Relaxed structures from a DFT study of interstitial O near the interface of amorphous SiO2 on amorphous InGaZnO4

They can include metastable forms and reference structures, such as a clean host or a free molecule. Learned potentials proposed many of the starting structures, and made any amorphous part.

A periodic cell (Ga20In20O151Si35Zn20, charge -1, net moment 1 μB), relaxed in r2SCAN:
246
Lattice="11 0 0 0 11 0 0 0 26.3236" pbc="T T T"
O 4.798 10.306 0.011
Si 9.333 10.029 0.127
O 7.638 9.95 0.164
O 9.792 0.504 0.435
O 6.766 1.888 0.379
O 1.547 7.477 0.513
Zn 8.898 2.116 0.601
O 4.666 3.726 0.558
Ga 6.315 0.16 0.72
O 2.151 2.531 0.717
Zn 0.458 5.775 0.656
O 2.161 10.495 0.789
In 5.398 5.778 0.9
O 9.546 6.007 1.012
O 6.636 7.449 1.147
O 9.983 8.978 1.202
Zn 3.002 3.858 2.014
In 8.605 7.519 1.951
Ga 0.921 8.648 1.971
In 1.913 1.006 2.201
O 9.062 3.223 2.155
O 1.081 4.725 2.246
O 6.075 10.805 2.474
O 4.321 5.402 2.664
Zn 4.634 9.414 2.671
O 2.736 8.488 2.796
Ga 10.686 3.613 2.888
O 6.017 2.862 3.149
O 0.012 7.384 3.124
O 0.741 10.219 3.111
O 0.445 2.007 3.339
O 3.545 10.91 3.32
O 3.175 2.449 3.381
Zn 7.865 2.454 3.432
Zn 3.771 7.058 3.652
O 8.191 8.539 3.704
Ga 5.604 4.535 3.773
O 7.059 5.668 3.864
Zn 7.386 10.27 3.855
In 4.995 1.25 4.015
Zn 0.921 5.816 4.058
O 8.55 0.799 4.161
O 5.211 8.285 4.228
Ga 2.259 9.877 4.164
O 10.269 4.507 4.504
In 10.618 0.573 4.651
In 9.998 8.105 4.803
O 2.546 6.459 4.947
Zn 6.854 7.417 4.9
Ga 2.471 2.281 5.163
O 1.955 4.123 5.248
O 1.76 0.529 5.321
O 6.158 10.941 5.271
O 4.86 4.686 5.445
In 8.344 4.923 5.406
O 7.233 3.143 5.582
O 2.727 9.095 5.735
O 10.613 9.788 5.742
O 4.195 1.936 5.94
O 8.609 6.931 5.882
Zn 5.02 9.337 5.963
O 0.249 6.948 6.128
Zn 10.761 3.571 6.24
Ga 3.225 5.094 6.223
In 7.84 1.193 6.333
O 9.943 1.77 6.297
Ga 1.954 7.588 6.496
Ga 5.578 3.498 6.729
O 1.45 2.782 6.779
O 6.206 7.926 6.925
In 1.999 10.542 7.243
O 9.427 4.724 7.303
O 8.157 10.444 7.426
O 3.076 6.44 7.458
Ga 10.038 6.571 7.52
O 6.108 1.847 7.641
Zn 10.034 9.812 7.603
O 4.298 10.158 7.592
Ga 4.497 0.979 7.7
O 6.532 4.893 7.696
O 3.878 3.907 7.819
Ga 7.53 8.775 7.887
O 1.577 8.637 8.166
Zn 10.345 1.687 8.323
Zn 5.568 6.606 8.317
O 9.242 8.086 8.281
O 2.792 1.169 8.436
O 0.298 10.998 8.418
O 8.457 2.208 8.504
Ga 2.3 2.97 8.49
Ga 7.934 4.022 8.613
O 0.374 6.065 8.791
O 0.509 3.103 9.129
In 2.255 6.967 9.392
Ga 6.84 1.471 9.456
O 4.335 7.647 9.502
O 6.863 9.076 9.597
Ga 10.738 4.635 9.748
In 4.776 9.616 9.745
O 5.095 0.694 9.754
Zn 4.815 4.136 9.796
O 6.597 3.309 9.948
O 8.901 4.923 9.943
Zn 0.932 9.676 9.951
O 3.168 3.07 10.256
O 6.239 6.101 10.43
O 3.443 5.589 10.583
O 2.841 10.118 10.756
O 10.318 10.368 10.825
O 7.706 0.721 10.931
In 3.138 1.135 10.924
In 8.382 9.626 10.883
O 1.354 8.026 11.077
Ga 7.887 5.883 11.216
Ga 4.747 6.749 11.312
O 0.517 5.024 11.389
O 9.751 2.589 11.478
Zn 2.341 4.275 11.52
O 8.944 7.329 11.655
Ga 10.558 0.949 11.78
In 7.724 2.741 11.818
O 1.266 1.62 11.954
O 4.749 8.511 12.048
O 5.712 2.543 12.382
In 0.119 6.94 12.355
O 7.575 4.71 12.613
Zn 10.582 3.877 12.676
In 2.677 8.965 12.701
O 7.549 9.486 12.796
O 3.595 1.125 13.03
O 4.536 5.743 13.086
O 9.915 0.097 13.37
O 2.161 6.902 13.402
Si 5.087 1.554 13.54
O 2.42 4.192 13.463
Zn 8.486 7.921 13.544
Ga 5.742 9.223 13.519
Zn 7.893 0.268 13.55
O 5.916 0.154 13.662
O 10.196 5.547 13.673
O 10.373 8.432 13.684
O 1.353 10.19 13.757
In 5.915 4.243 13.902
Si 3.081 5.648 13.894
In 1.889 2.03 13.967
O 8.193 2.131 14.015
Si 10.81 9.931 14.118
O 10.846 2.707 14.189
O 6.638 7.787 14.409
O 4.062 9.237 14.507
O 5.048 2.546 14.792
Si 9.435 2.567 14.988
Si 9.724 5.478 15.213
O 6.322 5.329 15.543
O 3.386 5.665 15.489
O 8.63 6.673 15.457
O 9.057 4.048 15.553
Si 6.976 6.757 15.631
O 10.344 10.072 15.682
O 2.103 2.044 15.952
O 0.014 5.698 16.149
Si 4.032 9.71 16.071
O 9.668 1.573 16.24
O 5.361 10.601 16.289
O 2.723 10.542 16.499
O 7.88 10.745 16.525
Si 9.478 0.022 16.653
Si 3.572 5.133 17.01
Si 2.462 1.034 17.122
O 4.393 3.766 17.065
O 6.613 7.434 17.052
O 4.175 8.476 17.096
Si 6.492 0.193 17.253
O 6.309 1.798 17.381
O 2.078 4.945 17.637
Si 0.566 5.514 17.64
Si 4.961 2.543 17.921
Si 5.22 7.524 17.875
O 3.782 1.439 17.995
O 4.418 6.133 17.975
O 1.266 0.977 18.212
O 9.943 10.762 18.174
O 0.56 7.002 18.293
O 10.58 4.549 18.499
O 6.418 10.569 18.75
Si 10.926 0.716 19.041
O 10.068 2.066 19.306
O 5.693 8.1 19.326
O 5.363 3.099 19.401
O 2.594 8.121 19.618
Si 1.152 7.386 19.73
Si 10.341 3.578 19.768
Si 5.843 9.62 19.912
O 0.298 0.028 20.449
O 3.13 4.002 20.43
O 4.325 9.981 20.375
O 0.156 8.393 20.512
O 1.353 6.029 20.574
O 0.663 3.516 20.686
Si 4.714 3.849 20.657
O 9.119 4.12 20.708
O 5.267 5.363 20.859
Si 3.323 8.828 20.89
Si 1.787 4.573 21.092
Si 0.6 9.726 21.337
O 6.728 9.763 21.251
O 2.165 9.568 21.741
O 4.052 7.656 21.756
O 4.984 3.002 22.007
Si 5.025 6.403 22.074
Si 8.834 3.956 22.292
O 6.494 6.949 22.418
O 7.561 3.002 22.534
O 1.939 4.714 22.687
O 10.806 9.835 22.717
Si 6.743 10.34 22.785
O 6.07 0.812 22.864
O 8.91 8.021 22.852
Si 6.118 2.411 22.988
O 10.179 3.43 23.011
O 8.536 5.392 23.042
O 8.319 10.579 23.132
Si 7.857 6.871 23.24
O 4.391 5.56 23.332
Si 9.433 9.456 23.432
O 6.07 9.331 23.827
Si 2.93 5.079 23.896
O 5.782 2.872 24.505
Si 10.597 3.433 24.585
O 2.365 6.384 24.686
O 0.773 2.348 24.793
O 2.983 3.728 24.797
O 7.582 6.918 24.844
O 9.72 9.38 25.01
O 3.046 0.957 25.101
O 2.846 9.103 25.076
O 10.928 4.918 25.199
O 9.164 3.145 25.328
Si 2.274 2.386 25.431
In 8.727 5.251 25.645
Si 2.747 7.591 25.705
In 6.18 8.454 25.651
Si 3.191 10.505 25.878
Si 5.971 3.196 26.08
O 4.3 7.275 26.181
O 6.888 4.545 26.285

A periodic cell (Ga20In20O151Si35Zn20, charge -2), relaxed in r2SCAN:
246
Lattice="11 0 0 0 11 0 0 0 26.3236" pbc="T T T"
O 7.614 9.977 0.052
Si 9.295 10.066 0.12
O 9.738 0.545 0.444
O 6.771 1.957 0.365
O 1.402 7.552 0.386
O 4.636 3.745 0.544
Zn 0.379 5.809 0.559
Ga 6.357 0.223 0.692
Zn 8.879 2.176 0.699
O 2.083 2.614 0.749
O 2.18 10.483 0.759
In 5.294 5.798 0.929
O 9.453 6.139 0.905
O 9.896 9.038 1.247
O 6.433 7.647 1.332
Ga 0.742 8.592 1.964
In 1.768 0.963 2.089
O 0.917 4.795 2.14
In 8.566 7.516 2.063
O 8.975 3.301 2.233
Zn 2.861 3.799 2.354
O 6.384 10.844 2.452
O 4.35 5.357 2.723
Zn 5.348 9.137 2.704
O 2.414 8.147 2.768
Ga 10.634 3.65 2.922
O 10.726 7.386 3.12
O 0.834 10.218 3.133
O 0.348 1.996 3.199
O 3.251 1.967 3.194
O 5.981 2.838 3.234
O 3.929 10.395 3.275
Zn 7.846 2.52 3.582
Zn 3.696 6.979 3.634
O 8.132 8.536 3.81
In 5.045 1.064 3.942
Ga 5.633 4.521 3.869
Zn 0.857 5.873 3.889
Ga 2.443 9.608 3.923
O 7.125 5.627 3.955
Zn 7.598 10.357 3.971
O 8.667 0.894 4.329
O 2.348 4.036 4.344
O 5.179 8.056 4.299
O 10.361 4.537 4.58
In 10.77 0.66 4.717
O 2.368 6.496 4.944
In 9.984 8.158 4.915
Ga 2.635 2.357 5.037
Zn 6.857 7.341 5.019
O 6.205 10.856 5.257
O 1.796 0.773 5.425
O 4.843 4.753 5.535
In 8.42 4.928 5.542
O 7.335 3.139 5.582
O 2.678 9.146 5.676
O 10.579 9.882 5.794
O 4.314 2.005 5.894
Ga 3.004 5.008 5.918
Zn 5.016 9.363 5.904
O 8.632 6.955 6.005
O 0.247 7.08 6.253
In 8.02 1.266 6.433
O 10.203 1.914 6.368
Zn 0.004 3.699 6.359
Ga 2.01 7.612 6.517
Ga 5.626 3.524 6.778
O 1.919 3.687 6.762
O 6.176 7.949 6.912
In 2.04 10.599 7.192
O 9.564 4.757 7.391
O 3.19 6.344 7.359
O 4.279 10.217 7.539
O 8.147 10.449 7.481
O 6.221 1.788 7.62
O 6.727 4.91 7.595
Ga 10.052 6.636 7.611
Ga 4.537 1.049 7.678
Zn 10.023 9.858 7.674
Zn 5.201 6.501 7.92
Ga 7.505 8.751 7.912
O 4.282 3.825 8.127
O 1.729 8.659 8.172
O 2.806 1.308 8.341
Zn 10.495 1.719 8.379
O 9.234 8.139 8.384
O 0.37 10.982 8.449
O 8.575 2.181 8.477
Ga 2.502 3.146 8.5
Ga 8.014 4.002 8.627
O 0.392 6.157 8.879
O 0.637 3.171 9.067
Ga 6.901 1.398 9.417
In 2.292 6.983 9.385
O 4.399 7.591 9.458
O 6.834 9.043 9.615
O 5.105 0.688 9.713
Ga 10.786 4.649 9.728
In 4.759 9.598 9.654
Zn 0.978 9.677 9.949
O 6.759 3.221 9.96
Zn 5 4.107 9.962
O 8.945 4.909 9.977
O 3.229 3.115 10.363
O 6.157 5.828 10.617
O 3.311 5.69 10.688
O 2.879 10.12 10.726
O 10.325 10.304 10.824
O 7.729 0.641 10.907
In 3.163 1.145 10.89
In 8.393 9.541 10.87
O 1.356 8.05 11.107
Ga 7.879 5.785 11.267
Ga 4.726 6.736 11.3
O 0.492 4.99 11.413
O 9.773 2.515 11.466
Zn 2.327 4.288 11.571
O 8.902 7.272 11.673
Ga 10.571 0.878 11.778
In 7.751 2.647 11.825
O 1.277 1.542 11.945
O 4.732 8.472 12.061
O 5.723 2.511 12.366
In 0.133 6.912 12.355
Zn 10.529 3.849 12.664
O 7.665 4.606 12.684
In 2.673 8.94 12.692
O 7.543 9.437 12.793
O 3.6 1.108 13.024
O 4.523 5.701 13.138
O 9.922 0.046 13.379
O 2.147 6.882 13.437
Zn 7.9 0.203 13.55
Si 5.094 1.529 13.53
O 2.395 4.173 13.518
Ga 5.736 9.189 13.512
Zn 8.476 7.877 13.551
O 5.918 0.123 13.654
O 10.2 5.525 13.683
O 10.363 8.387 13.699
O 1.355 10.138 13.79
In 1.889 2.014 13.944
In 5.927 4.222 13.889
Si 3.068 5.629 13.929
O 8.198 2.059 14.034
Si 10.809 9.883 14.134
O 10.841 2.675 14.176
O 6.633 7.769 14.441
O 4.061 9.225 14.516
O 5.072 2.52 14.785
Si 9.44 2.527 14.984
Si 9.718 5.44 15.213
O 3.353 5.678 15.533
O 8.622 6.632 15.476
O 9.056 4.006 15.553
O 6.311 5.298 15.553
Si 6.97 6.722 15.648
O 10.33 10.03 15.7
O 2.102 2.008 15.936
Si 4.03 9.697 16.074
O 9.689 1.546 16.247
O 0.006 5.66 16.157
O 5.349 10.605 16.293
O 2.717 10.513 16.531
O 7.874 10.74 16.538
Si 9.476 0.001 16.66
Si 3.552 5.13 17.038
Si 2.451 1.017 17.12
O 4.373 3.761 17.077
O 6.619 7.388 17.082
O 4.194 8.464 17.1
Si 6.482 0.194 17.253
O 6.298 1.798 17.389
Si 0.55 5.505 17.649
O 2.061 4.934 17.677
Si 4.945 2.535 17.925
Si 5.222 7.508 17.891
O 3.768 1.429 17.998
O 4.402 6.126 18.009
O 1.248 0.992 18.211
O 9.931 10.764 18.189
O 0.541 7.006 18.276
O 10.554 4.562 18.523
O 6.404 10.571 18.751
Si 10.911 0.732 19.044
O 10.048 2.079 19.327
O 5.69 8.102 19.34
O 5.345 3.085 19.409
O 2.569 8.146 19.597
Si 1.134 7.398 19.71
Si 10.313 3.595 19.793
Si 5.832 9.626 19.918
O 3.103 3.993 20.412
O 4.311 9.986 20.376
O 0.289 0.042 20.451
O 0.134 8.401 20.493
O 1.346 6.043 20.553
O 0.634 3.535 20.71
Si 4.684 3.838 20.657
O 9.096 4.16 20.73
O 5.238 5.352 20.857
Si 3.3 8.835 20.877
Si 1.774 4.587 21.085
Si 0.575 9.729 21.328
O 6.719 9.795 21.252
O 4.021 7.652 21.729
O 2.14 9.568 21.733
O 4.939 2.992 22.011
Si 5.004 6.411 22.057
Si 8.787 3.981 22.312
O 6.48 6.968 22.361
O 7.516 3.019 22.505
O 1.943 4.742 22.671
O 10.768 9.831 22.698
Si 6.714 10.347 22.799
O 6.054 0.825 22.893
O 8.887 8.014 22.912
Si 6.085 2.428 22.997
O 10.119 3.432 23.029
O 8.462 5.402 23.105
O 8.287 10.568 23.171
O 4.389 5.588 23.332
Si 7.783 6.903 23.272
Si 9.419 9.46 23.462
O 6.016 9.316 23.796
Si 2.913 5.138 23.891
O 5.781 2.929 24.5
Si 10.569 3.458 24.598
O 2.337 6.474 24.61
O 0.773 2.406 24.795
O 2.954 3.813 24.819
O 7.448 6.962 24.863
O 2.881 9.169 25.043
O 9.77 9.416 25.026
O 3.05 1.044 25.14
O 10.874 4.976 25.13
O 9.16 3.168 25.383
Si 2.263 2.472 25.479
In 8.664 5.271 25.6
Si 2.678 7.661 25.673
In 6.076 8.51 25.672
Si 3.219 10.566 25.868
Si 5.946 3.253 26.085
O 4.218 7.3 26.192
O 6.839 4.627 26.301
O 4.836 10.385 26.293

A periodic cell (Ga20In20O151Si35Zn20, charge -1, net moment 1 μB), relaxed in r2SCAN:
246
Lattice="11 0 0 0 11 0 0 0 26.3236" pbc="T T T"
O 4.798 10.3 0.017
Si 9.335 10.025 0.124
O 7.64 9.947 0.16
O 9.793 0.499 0.432
O 6.771 1.885 0.373
O 1.55 7.475 0.508
Zn 8.899 2.111 0.602
O 4.671 3.722 0.558
Ga 6.318 0.159 0.716
O 2.159 2.531 0.717
Zn 0.463 5.772 0.65
O 2.156 10.493 0.785
In 5.401 5.775 0.895
O 9.551 6.001 1.009
O 6.644 7.442 1.142
O 9.985 8.974 1.199
Zn 3.005 3.859 2.018
In 8.611 7.511 1.952
Ga 0.92 8.647 1.965
In 1.914 1.008 2.198
O 9.058 3.222 2.152
O 1.083 4.724 2.241
O 6.079 10.808 2.469
O 4.323 5.402 2.659
Zn 4.635 9.416 2.653
O 2.733 8.485 2.792
Ga 10.686 3.612 2.878
O 6.019 2.862 3.14
O 0.011 7.382 3.12
O 0.74 10.215 3.11
O 0.44 2.003 3.325
O 3.547 10.914 3.303
O 3.172 2.454 3.392
Zn 7.867 2.455 3.439
Zn 3.771 7.057 3.649
O 8.199 8.539 3.701
Ga 5.611 4.535 3.764
Zn 7.392 10.271 3.845
O 7.065 5.671 3.856
In 4.995 1.255 4.012
Zn 0.916 5.816 4.053
O 8.553 0.797 4.16
O 5.212 8.288 4.203
Ga 2.266 9.879 4.152
O 10.267 4.511 4.49
In 10.622 0.568 4.641
In 10.009 8.108 4.803
O 2.548 6.443 4.946
Zn 6.861 7.423 4.88
Ga 2.473 2.273 5.175
O 1.764 0.518 5.315
O 1.914 4.109 5.268
O 6.164 10.946 5.262
O 4.862 4.68 5.43
In 8.348 4.921 5.4
O 7.239 3.142 5.575
O 2.744 9.099 5.721
O 10.595 9.794 5.749
O 4.196 1.922 5.944
O 8.625 6.927 5.878
Zn 5.029 9.362 5.938
O 0.277 6.954 6.127
Zn 10.78 3.572 6.217
Ga 3.218 5.07 6.209
In 7.853 1.191 6.334
O 9.956 1.768 6.284
Ga 1.99 7.591 6.486
Ga 5.568 3.495 6.733
O 1.446 2.74 6.797
O 6.202 7.937 6.877
In 2.014 10.544 7.242
O 9.438 4.722 7.296
O 3.213 6.483 7.426
Ga 10.052 6.569 7.506
O 8.122 10.436 7.454
O 6.114 1.851 7.636
Zn 10.009 9.83 7.609
O 4.298 10.151 7.59
Ga 4.513 0.969 7.721
O 6.496 4.89 7.708
O 3.836 3.933 7.761
Ga 7.522 8.736 7.897
Zn 5.309 6.594 8.071
O 1.611 8.624 8.154
Zn 10.385 1.704 8.306
O 9.251 8.08 8.272
O 0.31 10.99 8.412
O 2.808 1.176 8.46
O 8.482 2.207 8.471
Ga 2.337 2.99 8.499
Ga 7.932 4.026 8.604
O 0.413 6.048 8.758
O 0.546 3.107 9.151
Ga 6.884 1.444 9.43
In 2.264 6.978 9.395
O 4.368 7.625 9.509
O 6.875 9.018 9.615
O 5.128 0.673 9.739
Ga 10.742 4.641 9.735
In 4.798 9.598 9.75
O 8.905 4.94 9.924
O 6.662 3.266 9.957
Zn 4.931 4.187 9.977
Zn 0.946 9.684 9.951
O 3.25 3.097 10.262
O 3.383 5.629 10.625
O 6.171 5.918 10.568
O 2.859 10.118 10.75
O 10.327 10.354 10.823
O 7.726 0.685 10.909
In 3.164 1.142 10.907
In 8.392 9.599 10.893
O 1.349 8.036 11.076
Ga 7.879 5.83 11.246
Ga 4.729 6.75 11.335
O 0.498 5.021 11.386
O 9.758 2.57 11.469
Zn 2.32 4.259 11.511
O 8.919 7.299 11.665
Ga 10.575 0.937 11.771
In 7.735 2.683 11.831
O 1.284 1.618 11.932
O 4.753 8.511 12.05
O 5.71 2.538 12.367
In 0.129 6.933 12.358
Zn 10.549 3.878 12.671
O 7.644 4.648 12.656
In 2.679 8.966 12.699
O 7.56 9.475 12.813
O 3.599 1.12 13.024
O 4.534 5.727 13.108
O 9.927 0.09 13.365
O 2.163 6.898 13.403
Si 5.091 1.55 13.532
O 2.407 4.186 13.46
Ga 5.747 9.217 13.524
Zn 7.906 0.237 13.597
Zn 8.488 7.898 13.551
O 5.922 0.15 13.654
O 10.213 5.546 13.683
O 10.375 8.426 13.676
O 1.359 10.185 13.759
In 5.935 4.238 13.901
Si 3.074 5.637 13.9
In 1.891 2.033 13.954
O 8.197 2.102 14.036
Si 10.815 9.923 14.114
O 10.846 2.698 14.177
O 6.632 7.774 14.414
O 4.066 9.235 14.506
O 5.063 2.543 14.784
Si 9.445 2.555 14.991
Si 9.73 5.47 15.218
O 3.365 5.658 15.498
O 8.629 6.663 15.456
O 9.066 4.037 15.554
O 6.323 5.318 15.551
Si 6.976 6.746 15.636
O 10.343 10.06 15.678
O 2.109 2.034 15.941
Si 4.037 9.704 16.071
O 9.69 1.565 16.245
O 0.014 5.695 16.159
O 5.369 10.594 16.286
O 2.728 10.535 16.501
O 7.888 10.747 16.521
Si 9.488 0.015 16.654
Si 3.566 5.125 17.015
Si 2.465 1.029 17.115
O 4.392 3.761 17.063
O 6.617 7.423 17.059
O 4.18 8.47 17.095
Si 6.497 0.19 17.251
O 6.311 1.794 17.38
Si 0.566 5.509 17.649
O 2.075 4.934 17.652
Si 4.963 2.539 17.919
Si 5.221 7.516 17.876
O 3.785 1.434 17.991
O 4.415 6.127 17.977
O 1.269 0.978 18.206
O 9.95 10.752 18.175
O 0.565 6.999 18.298
O 10.576 4.548 18.506
O 6.424 10.564 18.748
Si 10.933 0.712 19.039
O 10.071 2.059 19.307
O 5.694 8.095 19.327
O 5.366 3.096 19.398
O 2.599 8.12 19.621
Si 1.159 7.383 19.734
Si 10.341 3.571 19.771
Si 5.849 9.615 19.911
O 0.31 0.026 20.447
O 3.132 3.994 20.427
O 4.332 9.98 20.376
O 0.164 8.391 20.517
O 1.361 6.027 20.577
O 0.664 3.513 20.687
Si 4.716 3.845 20.653
O 9.118 4.111 20.71
O 5.265 5.361 20.856
Si 3.33 8.827 20.892
Si 1.791 4.567 21.091
O 6.736 9.755 21.249
Si 0.608 9.725 21.339
O 2.172 9.568 21.744
O 4.059 7.655 21.758
O 4.988 2.999 22.003
Si 5.029 6.4 22.073
Si 8.836 3.95 22.296
O 6.501 6.943 22.413
O 7.562 3 22.541
O 1.946 4.707 22.686
O 10.81 9.837 22.716
O 8.916 8.018 22.846
Si 6.747 10.335 22.782
O 6.073 0.807 22.854
Si 6.119 2.405 22.986
O 10.182 3.423 23.012
O 8.543 5.389 23.043
O 8.321 10.575 23.132
Si 7.863 6.868 23.237
O 4.397 5.558 23.332
Si 9.437 9.454 23.43
O 6.071 9.329 23.825
Si 2.936 5.077 23.895
O 5.776 2.859 24.503
Si 10.603 3.429 24.586
O 2.369 6.383 24.682
O 0.78 2.345 24.794
O 2.989 3.727 24.798
O 7.589 6.918 24.84
O 9.723 9.374 25.007
O 3.052 0.955 25.102
O 2.849 9.102 25.074
O 10.933 4.916 25.195
O 9.171 3.142 25.33
Si 2.281 2.385 25.431
In 8.731 5.247 25.642
In 6.186 8.449 25.648
Si 2.75 7.59 25.702
Si 3.191 10.503 25.879
Si 5.973 3.192 26.075
O 4.303 7.274 26.179
O 6.888 4.544 26.27

A periodic cell (Ga20In20O151Si35Zn20), relaxed in r2SCAN:
246
Lattice="11 0 0 0 11 0 0 0 26.3236" pbc="T T T"
Si 9.361 10.043 0.117
O 7.667 9.946 0.173
O 6.77 1.875 0.386
O 9.82 0.509 0.465
O 4.676 3.725 0.548
O 1.562 7.457 0.507
Zn 8.899 2.115 0.588
Zn 0.475 5.747 0.608
Ga 6.324 0.141 0.698
O 2.145 2.505 0.681
O 2.189 10.439 0.785
In 5.422 5.782 0.891
O 9.566 5.995 0.97
O 6.644 7.459 1.136
O 10.028 8.981 1.177
Zn 3.02 3.859 1.921
In 8.63 7.52 1.883
Ga 0.917 8.648 1.927
In 1.921 0.977 2.15
O 9.111 3.199 2.157
O 1.097 4.718 2.235
O 6.067 10.76 2.457
O 4.311 5.391 2.642
Zn 4.619 9.372 2.686
O 2.729 8.445 2.808
Ga 10.729 3.587 2.884
O 6.065 2.832 3.13
O 10.998 7.41 3.113
O 0.759 10.223 3.102
O 3.241 2.455 3.297
O 0.525 2.002 3.365
O 3.534 10.9 3.373
Zn 7.92 2.494 3.464
O 8.198 8.543 3.623
Ga 5.591 4.499 3.718
Zn 3.701 6.989 3.698
O 7.04 5.64 3.796
Zn 7.449 10.274 3.811
In 5.115 1.175 3.956
Zn 0.84 5.85 3.999
O 8.582 0.811 4.175
O 5.152 8.232 4.249
Ga 2.251 9.811 4.15
O 10.3 4.492 4.509
In 10.645 0.557 4.636
Zn 6.836 7.429 4.796
In 9.962 8.115 4.793
Ga 2.628 2.08 5
O 2.484 6.242 4.963
O 6.227 10.867 5.258
O 1.733 0.539 5.396
O 4.882 4.614 5.41
In 8.31 4.982 5.37
O 7.313 3.129 5.575
O 2.057 3.745 5.621
O 2.655 9.012 5.717
O 10.611 9.78 5.735
O 8.518 6.983 5.803
O 4.283 1.85 5.853
Zn 5.054 9.307 5.987
O 0.191 6.921 6.12
In 7.879 1.157 6.343
O 10.024 1.701 6.347
Zn 10.507 3.535 6.286
Ga 3.318 5.058 6.28
Ga 1.911 7.504 6.499
Ga 5.649 3.477 6.713
O 1.332 3.627 6.903
O 6.188 7.932 6.977
O 9.336 4.784 7.306
In 1.993 10.459 7.264
O 3.095 6.425 7.461
O 8.188 10.432 7.457
O 6.118 1.808 7.601
Ga 10.069 6.551 7.579
Zn 10.053 9.759 7.607
O 4.248 10.149 7.571
Ga 4.474 0.977 7.656
O 6.532 4.893 7.682
O 3.94 3.86 7.806
Ga 7.528 8.772 7.908
O 2.722 1.255 8.186
O 1.534 8.566 8.152
O 9.232 8.052 8.274
Zn 10.312 1.596 8.421
Zn 5.602 6.617 8.368
O 8.454 2.219 8.477
Ga 2.303 3.008 8.51
O 0.305 10.935 8.463
Ga 7.924 4.035 8.624
O 0.384 6.028 8.825
O 0.487 3.059 9.094
Ga 6.799 1.482 9.42
In 2.261 6.957 9.409
O 4.32 7.653 9.528
O 6.853 9.093 9.615
O 5.015 0.723 9.693
In 4.764 9.625 9.748
Zn 4.81 4.124 9.792
Ga 10.741 4.59 9.776
O 6.581 3.307 9.934
O 8.91 4.905 9.955
Zn 0.905 9.672 10.007
O 3.141 3.045 10.245
O 6.258 6.122 10.423
O 3.469 5.558 10.572
O 2.826 10.136 10.745
O 7.644 0.723 10.872
In 8.348 9.673 10.925
O 10.295 10.389 10.869
In 3.14 1.139 10.999
O 1.357 8.021 11.086
Ga 7.897 5.87 11.23
Ga 4.758 6.747 11.321
O 0.524 4.995 11.403
O 9.737 2.562 11.486
Zn 2.353 4.271 11.537
O 8.945 7.318 11.672
In 7.704 2.684 11.831
Ga 10.567 0.945 11.854
O 1.27 1.638 11.993
O 4.753 8.522 12.05
O 5.684 2.52 12.371
In 0.118 6.931 12.367
O 7.572 4.67 12.598
Zn 10.544 3.872 12.684
In 2.687 8.951 12.725
O 7.568 9.506 12.849
O 3.589 1.111 13.079
O 4.551 5.747 13.079
O 9.916 0.089 13.429
O 2.171 6.889 13.398
O 2.451 4.186 13.472
Ga 5.746 9.216 13.536
Si 5.091 1.548 13.56
Zn 8.494 7.912 13.557
O 5.92 0.15 13.686
O 10.186 5.541 13.675
O 10.384 8.419 13.705
Zn 7.9 0.233 13.75
O 1.358 10.177 13.754
In 5.928 4.241 13.909
Si 3.102 5.647 13.902
In 1.894 2.062 14.01
O 8.195 2.129 14.045
Si 10.825 9.913 14.15
O 10.844 2.711 14.193
O 6.632 7.76 14.393
O 4.066 9.222 14.517
O 5.07 2.552 14.801
Si 9.442 2.573 15.012
Si 9.731 5.484 15.223
O 3.413 5.663 15.492
O 8.634 6.679 15.46
O 9.069 4.054 15.574
O 6.339 5.317 15.551
Si 6.979 6.752 15.633
O 10.377 10.056 15.718
O 2.102 2.06 15.989
O 0.03 5.715 16.141
Si 4.035 9.703 16.082
O 9.696 1.57 16.251
O 5.375 10.583 16.289
O 2.732 10.551 16.491
O 7.894 10.759 16.472
Si 9.498 0.02 16.666
Si 3.586 5.125 17.016
O 6.61 7.445 17.042
Si 2.466 1.03 17.142
O 4.401 3.755 17.073
O 4.17 8.474 17.111
Si 6.509 0.184 17.243
O 6.315 1.786 17.379
O 2.087 4.944 17.629
Si 0.581 5.528 17.634
Si 4.972 2.533 17.93
Si 5.224 7.522 17.88
O 3.791 1.429 18.01
O 4.433 6.125 17.978
O 1.266 0.949 18.224
O 9.92 10.769 18.197
O 0.591 7.015 18.284
O 10.585 4.569 18.488
O 6.467 10.547 18.733
Si 10.919 0.722 19.055
O 10.072 2.082 19.295
O 5.713 8.091 19.328
O 5.383 3.09 19.406
O 2.626 8.13 19.614
Si 1.183 7.397 19.722
Si 10.345 3.595 19.754
Si 5.878 9.613 19.904
O 3.139 3.992 20.41
O 4.364 9.987 20.367
O 0.285 0.045 20.468
O 0.188 8.406 20.503
O 1.382 6.039 20.565
O 0.666 3.531 20.671
Si 4.721 3.846 20.652
O 9.123 4.14 20.695
O 5.266 5.363 20.856
Si 3.352 8.842 20.884
Si 1.801 4.575 21.074
O 6.765 9.757 21.241
Si 0.625 9.736 21.334
O 2.195 9.596 21.724
O 4.071 7.668 21.761
O 4.98 3.005 22.011
Si 5.034 6.405 22.069
Si 8.84 3.96 22.276
O 6.509 6.942 22.412
O 7.559 3.02 22.521
O 1.956 4.704 22.671
O 10.842 9.82 22.723
O 6.092 0.814 22.844
Si 6.774 10.346 22.768
O 8.925 8.024 22.854
Si 6.125 2.412 22.976
O 10.18 3.413 22.989
O 8.559 5.392 23.055
O 8.348 10.589 23.118
Si 7.871 6.873 23.233
O 4.403 5.561 23.332
Si 9.457 9.462 23.421
O 6.101 9.342 23.818
Si 2.947 5.054 23.881
O 5.797 2.857 24.503
Si 10.603 3.401 24.558
O 2.373 6.339 24.702
O 0.776 2.31 24.758
O 2.997 3.691 24.771
O 7.592 6.914 24.84
O 9.739 9.399 25.002
O 3.044 0.919 25.088
O 2.856 9.071 25.056
O 10.944 4.881 25.18
O 9.169 3.121 25.308
Si 2.275 2.353 25.391
In 8.739 5.23 25.603
In 6.195 8.445 25.627
Si 2.761 7.562 25.695
Si 3.205 10.468 25.854
Si 5.983 3.187 26.073
O 4.315 7.264 26.174
O 6.908 4.53 26.291
O 4.811 10.285 26.317
